Relaxed structures from a DFT study of As on Te's site at the coherent twin boundary on (111) in ZnTe (F-43m)

They can include metastable forms and reference structures, such as a clean host or a free molecule. Learned potentials proposed many of the starting structures, and made any amorphous part.

A guest at one site (AsTe119Zn120, charge -1), relaxed in r2SCAN:
240
Lattice="12.9704 -7.4884 0 0 14.9769 0 0 0 35.3345" pbc="T T T"
Zn 6.485 -3.744 0
Zn 10.81 -3.745 0.004
Zn 0.001 0.001 0.005
Zn 4.323 0.001 0.005
Zn 8.647 0 0
Zn 2.162 3.743 0.005
Zn 6.484 3.743 0.004
Zn 10.809 3.744 0
Zn 0 7.488 0
Zn 4.323 7.489 0
Zn 8.647 7.488 0
Zn 2.162 11.235 0.004
Te 6.486 -3.744 2.639
Te 10.814 -3.747 2.644
Te 0.003 0.002 2.642
Te 4.321 0.002 2.642
Te 8.647 -0.001 2.639
Te 2.162 3.741 2.642
Te 6.48 3.741 2.644
Te 10.808 3.745 2.639
Te 0.001 7.489 2.639
Te 4.323 7.489 2.639
Te 8.647 7.488 2.639
Te 2.162 11.239 2.644
Zn 8.649 -4.992 3.531
Zn 6.482 -1.246 3.533
Zn 10.809 -1.25 3.531
Zn 8.645 2.497 3.531
Zn 2.162 6.237 3.533
Zn 6.485 6.239 3.531
Zn 10.812 6.242 3.533
Zn 0.002 9.986 3.531
Zn 4.322 9.986 3.531
Zn 2.162 -1.242 3.558
Zn 0.005 2.493 3.558
Zn 4.318 2.493 3.558
Te 8.651 -4.995 6.169
Te 10.813 -1.25 6.169
Te 2.162 -1.215 6.186
Te 6.482 -1.246 6.169
Te 0.029 2.48 6.186
Te 4.295 2.48 6.186
Te 8.643 2.494 6.168
Te 2.162 6.236 6.169
Te 6.481 6.238 6.169
Te 10.813 6.242 6.169
Te 0 9.989 6.169
Te 4.324 9.989 6.169
Zn 10.825 -6.232 7.067
Zn 4.309 -2.486 7.067
Zn 8.644 -2.494 7.053
Zn 10.809 1.248 7.056
Zn 6.469 1.257 7.067
Zn 0.001 4.974 7.067
Zn 4.323 4.974 7.067
Zn 8.65 4.994 7.053
Zn 2.162 8.733 7.053
Zn 6.485 8.737 7.055
Zn 0.016 12.49 7.067
Zn 2.162 1.248 7.302
Te 10.845 -6.229 9.713
Te 4.296 -2.471 9.714
Te 8.649 -2.498 9.707
As 2.162 1.247 9.707
Te 10.809 1.248 9.709
Te 6.449 1.259 9.714
Te 0.008 4.955 9.713
Te 4.315 4.955 9.714
Te 8.645 4.991 9.706
Te 2.162 8.739 9.707
Te 6.485 8.736 9.709
Te 0.028 12.506 9.714
Zn 2.161 -1.016 10.504
Zn 0.203 2.379 10.505
Zn 4.122 2.38 10.504
Zn 8.671 -5.005 10.572
Zn 10.831 -1.263 10.572
Zn 6.475 -1.243 10.562
Zn 8.623 2.484 10.572
Zn 2.161 6.228 10.562
Zn 6.463 6.226 10.573
Zn 10.818 6.246 10.562
Zn 0.002 10.011 10.572
Zn 4.322 10.011 10.573
Te 8.65 -4.992 13.228
Te 10.81 -1.251 13.228
Te 2.162 -1.239 13.196
Te 6.478 -1.244 13.225
Te 0.008 2.491 13.196
Te 4.315 2.491 13.195
Te 8.644 2.496 13.228
Te 2.162 6.232 13.225
Te 6.484 6.237 13.228
Te 10.816 6.244 13.224
Te 0.001 9.987 13.228
Te 4.322 9.987 13.228
Zn 10.831 -3.757 14.087
Zn 6.486 -3.74 14.096
Zn 0.019 0.011 14.094
Zn 4.304 0.011 14.094
Zn 8.643 -0.004 14.096
Zn 2.162 3.722 14.094
Zn 6.462 3.731 14.087
Zn 10.807 3.749 14.096
Zn 0.005 7.487 14.096
Zn 4.319 7.487 14.096
Zn 8.651 7.485 14.096
Zn 2.161 11.258 14.087
Te 6.485 -3.744 16.756
Te 10.811 -3.746 16.751
Te 0.001 0 16.757
Te 4.323 0 16.757
Te 8.647 -0.001 16.756
Te 2.162 3.743 16.756
Te 6.483 3.742 16.751
Te 10.809 3.744 16.756
Te 0.001 7.488 16.756
Te 4.323 7.488 16.756
Te 8.647 7.488 16.756
Te 2.162 11.235 16.751
Zn 10.811 -6.241 17.632
Zn 4.322 -2.494 17.632
Zn 8.65 -2.498 17.631
Zn 2.162 1.248 17.635
Zn 6.482 1.248 17.632
Zn 10.809 1.248 17.632
Zn 0.002 4.989 17.632
Zn 4.322 4.99 17.632
Zn 8.644 4.99 17.631
Zn 2.162 8.74 17.631
Zn 6.485 8.736 17.632
Zn 0.001 12.483 17.632
Te 10.808 -6.241 20.29
Te 4.324 -2.497 20.29
Te 8.648 -2.497 20.289
Te 2.162 1.248 20.293
Te 6.486 1.248 20.29
Te 10.809 1.248 20.29
Te 0 4.992 20.29
Te 4.324 4.992 20.29
Te 8.647 4.992 20.289
Te 2.162 8.737 20.289
Te 6.485 8.736 20.29
Te 0 12.48 20.29
Zn 8.647 -4.993 21.171
Zn 2.162 -1.249 21.171
Zn 6.485 -1.249 21.17
Zn 10.809 -1.249 21.171
Zn 0 2.496 21.171
Zn 4.324 2.496 21.171
Zn 8.647 2.496 21.171
Zn 2.162 6.24 21.17
Zn 6.485 6.24 21.171
Zn 10.808 6.24 21.17
Zn 0 9.984 21.171
Zn 4.323 9.984 21.171
Te 8.647 -4.993 23.824
Te 2.162 -1.249 23.825
Te 6.485 -1.249 23.824
Te 10.809 -1.248 23.824
Te 0 2.496 23.825
Te 4.324 2.496 23.825
Te 8.647 2.496 23.824
Te 2.162 6.24 23.824
Te 6.485 6.24 23.824
Te 10.809 6.24 23.824
Te 0 9.984 23.824
Te 4.324 9.984 23.824
Zn 6.485 -3.745 24.713
Zn 10.808 -3.744 24.714
Zn 0 -0.001 24.713
Zn 4.324 -0.001 24.713
Zn 8.647 0 24.713
Zn 2.162 3.744 24.713
Zn 6.485 3.744 24.713
Zn 10.809 3.744 24.713
Zn 0 7.488 24.713
Zn 4.323 7.488 24.713
Zn 8.647 7.488 24.713
Zn 2.162 11.232 24.713
Te 6.485 -3.744 27.373
Te 10.809 -3.744 27.373
Te 0 0 27.373
Te 4.324 0 27.373
Te 8.647 0 27.373
Te 2.162 3.744 27.373
Te 6.485 3.744 27.373
Te 10.809 3.744 27.373
Te 0 7.488 27.373
Te 4.324 7.488 27.373
Te 8.647 7.488 27.373
Te 2.162 11.232 27.373
Zn 8.647 -4.992 28.265
Zn 2.162 -1.248 28.265
Zn 6.486 -1.248 28.265
Zn 10.809 -1.248 28.265
Zn 0 2.496 28.265
Zn 4.324 2.496 28.265
Zn 8.647 2.496 28.265
Zn 2.162 6.24 28.265
Zn 6.486 6.24 28.265
Zn 10.809 6.24 28.265
Zn 0 9.984 28.265
Zn 4.324 9.984 28.265
Te 8.647 -4.993 30.909
Te 2.162 -1.248 30.909
Te 6.486 -1.248 30.91
Te 10.809 -1.248 30.909
Te 0 2.496 30.909
Te 4.323 2.496 30.909
Te 8.647 2.496 30.909
Te 2.162 6.241 30.91
Te 6.485 6.24 30.909
Te 10.809 6.24 30.91
Te 0 9.985 30.909
Te 4.324 9.985 30.909
Zn 10.809 -6.241 31.8
Zn 4.324 -2.496 31.8
Zn 8.648 -2.497 31.8
Zn 2.162 1.248 31.8
Zn 6.485 1.248 31.8
Zn 10.809 1.248 31.798
Zn 0 4.992 31.8
Zn 4.323 4.992 31.8
Zn 8.647 4.992 31.8
Zn 2.162 8.737 31.8
Zn 6.485 8.736 31.798
Zn 0 12.481 31.8
Te 10.809 -6.241 34.443
Te 4.323 -2.495 34.443
Te 8.649 -2.497 34.443
Te 2.162 1.248 34.442
Te 6.485 1.248 34.443
Te 10.809 1.248 34.441
Te 0.001 4.992 34.443
Te 4.323 4.992 34.443
Te 8.645 4.991 34.443
Te 2.162 8.738 34.443
Te 6.485 8.737 34.441
Te 0 12.481 34.443

A guest at one site (AsTe119Zn120, charge -1), relaxed in r2SCAN:
240
Lattice="12.9704 -7.4884 0 0 14.9769 0 0 0 35.3345" pbc="T T T"
Zn 6.484 -3.743 0.001
Zn 10.809 -3.742 0.001
Zn 0.004 0.003 0.005
Zn 4.323 0.007 0.028
Zn 8.643 0.003 0.005
Zn 2.167 3.742 0.028
Zn 6.48 3.742 0.027
Zn 10.808 3.746 0
Zn -0.001 7.488 0.001
Zn 4.323 7.485 0.005
Zn 8.648 7.488 0
Zn 2.163 11.234 0.001
Te 6.484 -3.742 2.638
Te 10.81 -3.743 2.638
Te 0.009 0.006 2.641
Te 8.638 0.006 2.641
Te 10.807 3.745 2.638
Te 0.001 7.487 2.638
Te 4.323 7.478 2.641
Te 8.646 7.487 2.638
Te 2.163 11.234 2.638
Te 4.324 0.034 2.657
Te 2.191 3.728 2.657
Te 6.456 3.728 2.657
Zn 8.647 -4.992 3.521
Zn 2.183 -1.242 3.531
Zn 6.464 -1.242 3.531
Zn 10.8 -1.243 3.517
Zn 0.015 2.513 3.531
Zn 8.632 2.513 3.531
Zn 2.156 6.22 3.531
Zn 6.492 6.22 3.531
Zn 10.818 6.246 3.517
Zn 0 9.985 3.521
Zn 4.324 9.975 3.517
Zn 4.324 2.497 3.766
Te 8.647 -4.992 6.164
Te 2.17 -1.211 6.168
Te 6.478 -1.211 6.168
Te 10.807 -1.247 6.16
Te 0.036 2.485 6.168
As 4.324 2.496 6.163
Te 8.611 2.484 6.168
Te 2.19 6.215 6.168
Te 6.458 6.215 6.168
Te 10.811 6.242 6.16
Te 0 9.985 6.164
Te 4.324 9.982 6.16
Zn 10.832 -6.229 7.029
Zn 4.324 -2.484 7.016
Zn 8.626 -2.481 7.029
Zn 10.786 1.259 7.029
Zn 2.363 1.364 6.957
Zn 6.285 1.364 6.957
Zn 4.324 4.761 6.957
Zn 0.011 4.986 7.015
Zn 8.637 4.986 7.015
Zn 2.164 8.711 7.029
Zn 6.483 8.711 7.029
Zn 0.021 12.496 7.029
Te 10.814 -6.238 9.696
Te 4.324 -2.496 9.69
Te 8.643 -2.494 9.697
Te 2.175 1.255 9.666
Te 6.473 1.255 9.666
Te 10.804 1.25 9.697
Te 0.001 4.992 9.69
Te 4.324 4.977 9.666
Te 8.646 4.992 9.69
Te 2.162 8.731 9.697
Te 6.485 8.731 9.697
Te 0.005 12.483 9.697
Zn 8.647 -4.993 10.57
Zn 2.168 -1.225 10.561
Zn 6.48 -1.225 10.561
Zn 10.811 -1.25 10.568
Zn 0.023 2.489 10.561
Zn 4.324 2.496 10.577
Zn 8.624 2.489 10.561
Zn 2.179 6.223 10.561
Zn 6.468 6.223 10.561
Zn 10.806 6.238 10.568
Zn 0 9.984 10.57
Zn 4.324 9.987 10.568
Te 8.647 -4.993 13.227
Te 2.164 -1.246 13.223
Te 6.484 -1.246 13.223
Te 10.808 -1.248 13.226
Te 0.003 2.496 13.223
Te 4.324 2.496 13.236
Te 8.644 2.496 13.223
Te 2.163 6.237 13.223
Te 6.485 6.237 13.223
Te 10.81 6.24 13.226
Te 0 9.984 13.227
Te 4.324 9.983 13.226
Zn 6.485 -3.741 14.101
Zn 10.812 -3.746 14.1
Zn 0.003 0.001 14.101
Zn 4.324 0.001 14.106
Zn 8.644 0.001 14.101
Zn 2.164 3.743 14.106
Zn 6.484 3.743 14.106
Zn 10.806 3.743 14.1
Zn 0.003 7.486 14.1
Zn 4.324 7.485 14.101
Zn 8.645 7.486 14.1
Zn 2.163 11.236 14.1
Te 6.485 -3.744 16.759
Te 10.809 -3.745 16.759
Te 0.001 0 16.759
Te 4.324 -0.002 16.764
Te 8.647 0 16.759
Te 2.161 3.744 16.764
Te 6.487 3.744 16.764
Te 10.809 3.744 16.759
Te 0 7.488 16.759
Te 4.324 7.488 16.759
Te 8.647 7.488 16.759
Te 2.162 11.232 16.759
Zn 10.809 -6.241 17.639
Zn 4.324 -2.497 17.642
Zn 8.647 -2.496 17.639
Zn 2.162 1.248 17.642
Zn 6.485 1.248 17.642
Zn 10.809 1.248 17.639
Zn 0 4.992 17.642
Zn 4.324 4.992 17.642
Zn 8.648 4.992 17.642
Zn 2.162 8.736 17.639
Zn 6.485 8.736 17.639
Zn 0 12.48 17.639
Te 10.809 -6.24 20.294
Te 4.324 -2.497 20.296
Te 8.647 -2.496 20.294
Te 2.162 1.248 20.296
Te 6.486 1.248 20.296
Te 10.809 1.248 20.294
Te 0 4.993 20.296
Te 4.324 4.992 20.296
Te 8.648 4.992 20.296
Te 2.162 8.736 20.294
Te 6.486 8.736 20.294
Te 0 12.481 20.294
Zn 8.647 -4.993 21.178
Zn 2.162 -1.249 21.179
Zn 6.485 -1.249 21.179
Zn 10.808 -1.248 21.179
Zn 0 2.496 21.179
Zn 4.324 2.496 21.179
Zn 8.647 2.496 21.179
Zn 2.162 6.24 21.179
Zn 6.486 6.24 21.179
Zn 10.81 6.241 21.179
Zn 0 9.984 21.178
Zn 4.324 9.984 21.179
Te 8.647 -4.992 23.828
Te 2.162 -1.248 23.828
Te 6.485 -1.248 23.828
Te 10.808 -1.248 23.828
Te 0 2.496 23.828
Te 4.323 2.496 23.828
Te 8.647 2.496 23.828
Te 2.162 6.241 23.828
Te 6.485 6.241 23.828
Te 10.809 6.241 23.828
Te 0 9.985 23.828
Te 4.324 9.984 23.828
Zn 6.485 -3.744 24.721
Zn 10.808 -3.744 24.72
Zn 0 0 24.721
Zn 4.323 0 24.721
Zn 8.647 0 24.721
Zn 2.162 3.744 24.721
Zn 6.485 3.744 24.721
Zn 10.809 3.744 24.72
Zn 0 7.489 24.721
Zn 4.323 7.488 24.721
Zn 8.647 7.489 24.72
Zn 2.162 11.233 24.72
Te 6.485 -3.744 27.376
Te 10.809 -3.744 27.376
Te 0 0 27.377
Te 4.323 0.001 27.376
Te 8.647 0 27.377
Te 2.162 3.745 27.376
Te 6.485 3.745 27.376
Te 10.808 3.745 27.376
Te 0 7.489 27.376
Te 4.323 7.489 27.377
Te 8.647 7.489 27.376
Te 2.162 11.233 27.376
Zn 8.647 -4.992 28.271
Zn 2.162 -1.247 28.272
Zn 6.485 -1.247 28.272
Zn 10.809 -1.248 28.272
Zn 0 2.497 28.272
Zn 4.323 2.497 28.271
Zn 8.647 2.497 28.272
Zn 2.162 6.241 28.272
Zn 6.485 6.241 28.272
Zn 10.808 6.241 28.272
Zn 0 9.985 28.271
Zn 4.323 9.986 28.272
Te 8.647 -4.992 30.912
Te 2.162 -1.247 30.912
Te 6.485 -1.247 30.912
Te 10.81 -1.248 30.913
Te 0 2.497 30.912
Te 4.323 2.497 30.912
Te 8.646 2.497 30.912
Te 2.162 6.24 30.912
Te 6.484 6.24 30.912
Te 10.807 6.24 30.913
Te 0 9.985 30.911
Te 4.323 9.987 30.913
Zn 10.809 -6.24 31.804
Zn 4.323 -2.494 31.809
Zn 8.646 -2.495 31.804
Zn 2.162 1.249 31.808
Zn 6.484 1.249 31.808
Zn 10.808 1.249 31.804
Zn 0.001 4.992 31.809
Zn 4.323 4.992 31.808
Zn 8.645 4.992 31.809
Zn 2.162 8.737 31.804
Zn 6.485 8.737 31.804
Zn 0 12.482 31.804
Te 10.809 -6.24 34.443
Te 4.323 -2.489 34.448
Te 8.646 -2.494 34.443
Te 10.807 1.249 34.443
Te 2.164 1.25 34.446
Te 6.482 1.25 34.446
Te 0.005 4.99 34.448
Te 4.323 4.99 34.446
Te 8.641 4.99 34.448
Te 2.162 8.737 34.443
Te 6.484 8.736 34.443
Te 0 12.483 34.443

A guest at one site (AsTe119Zn120, charge -1), relaxed in r2SCAN:
240
Lattice="12.9704 -7.4884 0 0 14.9769 0 0 0 35.3345" pbc="T T T"
Te 6.485 -3.743 2.638
Te 10.81 -3.745 2.638
Te 0 0 2.638
Te 4.324 0 2.638
Te 8.647 0 2.638
Te 2.163 3.744 2.638
Te 6.485 3.744 2.638
Te 10.808 3.743 2.638
Te 0.002 7.487 2.638
Te 4.324 7.488 2.638
Te 8.646 7.487 2.638
Te 2.162 11.234 2.638
Zn 8.647 -4.993 3.529
Zn 2.163 -1.247 3.534
Zn 6.485 -1.247 3.534
Zn 10.809 -1.249 3.53
Zn 0.002 2.495 3.534
Zn 4.324 2.496 3.535
Zn 8.646 2.495 3.534
Zn 2.163 6.239 3.534
Zn 6.484 6.239 3.534
Zn 10.809 6.24 3.53
Zn 0 9.984 3.529
Zn 4.324 9.985 3.53
Te 8.647 -4.993 6.168
Te 2.163 -1.244 6.173
Te 6.485 -1.244 6.173
Te 10.81 -1.249 6.169
Te 0.005 2.494 6.173
Te 4.324 2.496 6.171
Te 8.643 2.494 6.173
Te 2.166 6.237 6.173
Te 6.482 6.237 6.173
Te 10.808 6.239 6.169
Te 0 9.984 6.168
Te 4.324 9.986 6.169
Zn 10.811 -6.24 7.066
Zn 4.324 -2.494 7.072
Zn 8.646 -2.495 7.066
Zn 10.807 1.248 7.066
Zn 2.168 1.251 7.092
Zn 6.48 1.251 7.092
Zn 0.002 4.991 7.072
Zn 4.324 4.986 7.092
Zn 8.646 4.991 7.072
Zn 2.162 8.734 7.066
Zn 6.485 8.734 7.066
Zn 0.002 12.482 7.066
Te 10.81 -6.241 9.713
Te 4.324 -2.486 9.717
Te 8.647 -2.495 9.713
Te 10.807 1.247 9.713
Te 2.19 1.264 9.73
Te 6.457 1.264 9.73
Te 0.009 4.987 9.717
Te 4.324 4.959 9.73
Te 8.638 4.987 9.717
Te 2.163 8.735 9.713
Te 6.484 8.735 9.713
Te 0 12.482 9.713
Zn 8.647 -4.993 10.599
Zn 10.817 -1.253 10.597
Zn 2.155 -1.227 10.61
Zn 6.492 -1.227 10.61
Zn 0.015 2.479 10.61
Zn 8.632 2.479 10.61
Zn 2.183 6.235 10.611
Zn 6.464 6.235 10.611
Zn 10.8 6.235 10.597
Zn 0 9.984 10.599
Zn 4.324 9.994 10.597
Zn 4.323 2.496 10.839
Te 8.647 -4.993 13.241
Te 2.19 -1.223 13.246
Te 6.458 -1.223 13.246
Te 10.811 -1.249 13.239
Te 0.036 2.507 13.246
As 4.324 2.496 13.236
Te 8.611 2.507 13.246
Te 2.17 6.203 13.246
Te 6.477 6.203 13.246
Te 10.807 6.239 13.239
Te 0 9.984 13.241
Te 4.324 9.987 13.239
Zn 4.323 0.232 14.028
Zn 2.363 3.627 14.028
Zn 6.284 3.627 14.028
Zn 10.832 -3.756 14.1
Zn 6.484 -3.718 14.1
Zn 0.011 0.006 14.091
Zn 8.636 0.006 14.091
Zn 10.786 3.732 14.1
Zn 0.022 7.474 14.1
Zn 4.324 7.476 14.09
Zn 8.625 7.474 14.1
Zn 2.163 11.258 14.1
Te 4.324 0.009 16.723
Te 2.17 3.739 16.723
Te 6.477 3.739 16.723
Te 6.484 -3.742 16.758
Te 10.812 -3.745 16.758
Te 0.007 0.004 16.755
Te 8.64 0.004 16.755
Te 10.806 3.744 16.758
Te 0.002 7.486 16.758
Te 4.324 7.48 16.755
Te 8.646 7.486 16.758
Te 2.164 11.235 16.758
Zn 4.324 -2.47 17.616
Zn 8.648 -2.491 17.626
Zn 10.805 1.244 17.626
Zn 2.182 1.259 17.623
Zn 6.466 1.259 17.623
Zn 0.023 4.979 17.616
Zn 4.324 4.969 17.623
Zn 8.624 4.979 17.616
Zn 2.167 8.735 17.626
Zn 6.48 8.735 17.626
Zn 10.813 8.733 17.626
Zn -0.001 12.486 17.626
Te 10.809 -6.241 20.287
Te 4.324 -2.493 20.281
Te 8.647 -2.496 20.287
Te 2.163 1.248 20.286
Te 6.485 1.248 20.286
Te 10.809 1.247 20.287
Te 0.003 4.99 20.281
Te 4.324 4.991 20.286
Te 8.645 4.99 20.281
Te 2.163 8.736 20.287
Te 6.485 8.736 20.287
Te 0 12.481 20.287
Zn 8.647 -4.993 21.162
Zn 10.812 -1.25 21.16
Zn 2.164 -1.246 21.162
Zn 6.484 -1.246 21.162
Zn 0.003 2.496 21.162
Zn 4.324 2.496 21.164
Zn 8.644 2.496 21.162
Zn 2.163 6.237 21.162
Zn 6.484 6.237 21.162
Zn 10.805 6.238 21.16
Zn 0 9.984 21.162
Zn 4.324 9.988 21.16
Te 8.647 -4.993 23.82
Te 2.162 -1.249 23.82
Te 6.485 -1.249 23.82
Te 10.81 -1.249 23.818
Te 0 2.496 23.82
Te 4.324 2.496 23.822
Te 8.647 2.496 23.82
Te 2.162 6.24 23.82
Te 6.486 6.24 23.82
Te 10.808 6.24 23.818
Te 0 9.984 23.82
Te 4.324 9.985 23.818
Zn 6.485 -3.745 24.705
Zn 10.809 -3.745 24.705
Zn 0 -0.001 24.704
Zn 4.324 0 24.706
Zn 8.647 -0.001 24.704
Zn 2.162 3.744 24.706
Zn 6.485 3.744 24.706
Zn 10.809 3.744 24.705
Zn 0 7.488 24.705
Zn 4.324 7.488 24.704
Zn 8.647 7.488 24.705
Zn 2.162 11.232 24.705
Te 6.486 -3.745 27.369
Te 10.809 -3.744 27.369
Te 0 0 27.369
Te 4.324 0 27.37
Te 8.647 0 27.369
Te 2.162 3.744 27.37
Te 6.486 3.744 27.37
Te 10.809 3.744 27.369
Te 0 7.488 27.369
Te 4.324 7.488 27.369
Te 8.647 7.488 27.369
Te 2.162 11.232 27.369
Zn 8.647 -4.993 28.257
Zn 2.162 -1.248 28.257
Zn 6.486 -1.248 28.257
Zn 10.809 -1.248 28.257
Zn 0 2.496 28.257
Zn 4.324 2.496 28.258
Zn 8.648 2.496 28.257
Zn 2.162 6.24 28.257
Zn 6.486 6.24 28.257
Zn 10.809 6.24 28.257
Zn 0 9.984 28.257
Zn 4.324 9.984 28.257
Te 8.647 -4.993 30.906
Te 2.162 -1.248 30.906
Te 6.486 -1.248 30.906
Te 10.809 -1.248 30.905
Te 0 2.496 30.906
Te 4.324 2.496 30.906
Te 8.647 2.496 30.905
Te 2.162 6.24 30.906
Te 6.485 6.24 30.906
Te 10.809 6.24 30.905
Te 0 9.984 30.906
Te 4.324 9.984 30.905
Zn 10.809 -6.241 31.793
Zn 4.324 -2.496 31.792
Zn 8.647 -2.496 31.793
Zn 2.162 1.248 31.793
Zn 6.486 1.248 31.793
Zn 10.809 1.248 31.793
Zn 0 4.992 31.792
Zn 4.324 4.992 31.793
Zn 8.647 4.992 31.792
Zn 2.162 8.736 31.793
Zn 6.486 8.736 31.793
Zn 0 12.48 31.793
Te 10.809 -6.241 34.439
Te 4.324 -2.496 34.439
Te 8.648 -2.496 34.439
Te 2.162 1.248 34.439
Te 6.485 1.248 34.439
Te 10.809 1.247 34.439
Te 0 4.992 34.439
Te 4.324 4.992 34.439
Te 8.647 4.992 34.439
Te 2.162 8.737 34.439
Te 6.485 8.737 34.439
Te 0 12.48 34.439
Zn 6.486 -3.744 35.33
Zn 10.809 -3.745 35.33
Zn 0 0 35.33
Zn 4.324 0 35.33
Zn 8.647 0 35.33
Zn 2.162 3.744 35.33
Zn 6.486 3.744 35.33
Zn 10.809 3.744 35.33
Zn 0.001 7.488 35.33
Zn 4.324 7.488 35.33
Zn 8.647 7.488 35.33
Zn 2.162 11.233 35.33
